Relaxed structures: P-3m1 CaCd2Sb2(0001) on R-3c Al2O3(0001)

1 cell of CaCd2Sb2(0001) on 1 of Al2O3(0001), with [1-210] along [1-210]; the film is strained by +1.8% and +1.8% in the plane and −1.1% along its normal. The learned potential PET-MAD placed the film on the substrate, for up to three pairs of terminations. DFT then relaxed up to 6 Å on each side of the interface, with the rest of the substrate held and the rest of the film rigid, and the same atoms of each slab alone.

The interface (16 Al, 3 Ca, 6 Cd, 24 O and 6 Sb atoms), relaxed in r2SCAN+rVV10:
55
Lattice="4.7491 0 0 -2.3745 4.1128 0 0 0 51.2" pbc="T T F"
Al 0.001 2.742 6.814
O 3.249 0.062 7.006
O 0.804 1.268 7.007
O 3.071 2.781 7.006
Al 2.375 1.37 7.889
Al 0 0 8.153
O 1.637 0.089 9.153
O 3.853 1.371 9.154
O 1.634 2.649 9.153
Al 0 2.741 10.028
Al 2.374 1.371 10.485
O 0.727 1.482 11.33
O -1.454 2.742 11.33
O 0.727 4.001 11.33
Al 0 0 12.168
Al 0 2.742 12.651
O 1.454 0 13.489
O -0.727 1.26 13.489
O 1.647 2.853 13.489
Al 2.374 1.371 14.327
Al 0 0 14.81
O 3.102 0.111 15.648
O 0.92 1.371 15.648
O 3.102 2.631 15.648
Al 0 2.742 16.486
Al 2.374 1.371 16.969
O -0.727 1.482 17.806
O 1.454 2.742 17.806
O -0.727 4.001 17.806
Al 0 0 18.645
Al 0 2.742 19.125
O 3.281 0.004 19.975
O 0.737 1.268 19.976
O 3.104 2.839 19.975
Al 2.374 1.37 20.923
Al 4.749 0 21.244
O 1.587 0.101 22.127
O 3.866 1.323 22.13
O 1.669 2.686 22.127
Al 0 2.742 22.614
Cd 2.375 1.375 24.219
Sb 0.009 2.744 25.307
Ca 0 0.004 27.068
Sb 2.369 1.377 28.836
Cd 0 2.745 29.809
Cd 2.375 1.374 31.792
Sb 0 2.745 32.773
Ca 0 0.003 34.548
Sb 2.375 1.374 36.323
Cd 0 2.745 37.304
Cd 2.375 1.374 39.287
Sb 0 2.745 40.269
Ca 0 0.004 42.008
Sb 2.37 1.374 43.955
Cd -0.003 2.744 44.447

The strained slab of P-3m1 CaCd2Sb2(0001) alone (3 Ca, 6 Cd and 6 Sb atoms), relaxed in r2SCAN+rVV10:
15
Lattice="4.7491 0 0 -2.3745 4.1128 0 0 0 33.6" pbc="T T F"
Cd 2.366 1.377 6.908
Sb -0.004 2.745 7.39
Ca 4.742 0.002 9.316
Sb 2.362 1.376 11.084
Cd -0.006 2.743 12.052
Cd 2.369 1.372 14.035
Sb -0.006 2.743 15.016
Ca 4.744 0.001 16.791
Sb 2.369 1.372 18.566
Cd -0.006 2.743 19.547
Cd 2.369 1.372 21.53
Sb -0.006 2.743 22.512
Ca 4.744 0.002 24.251
Sb 2.364 1.372 26.198
Cd -0.009 2.743 26.69
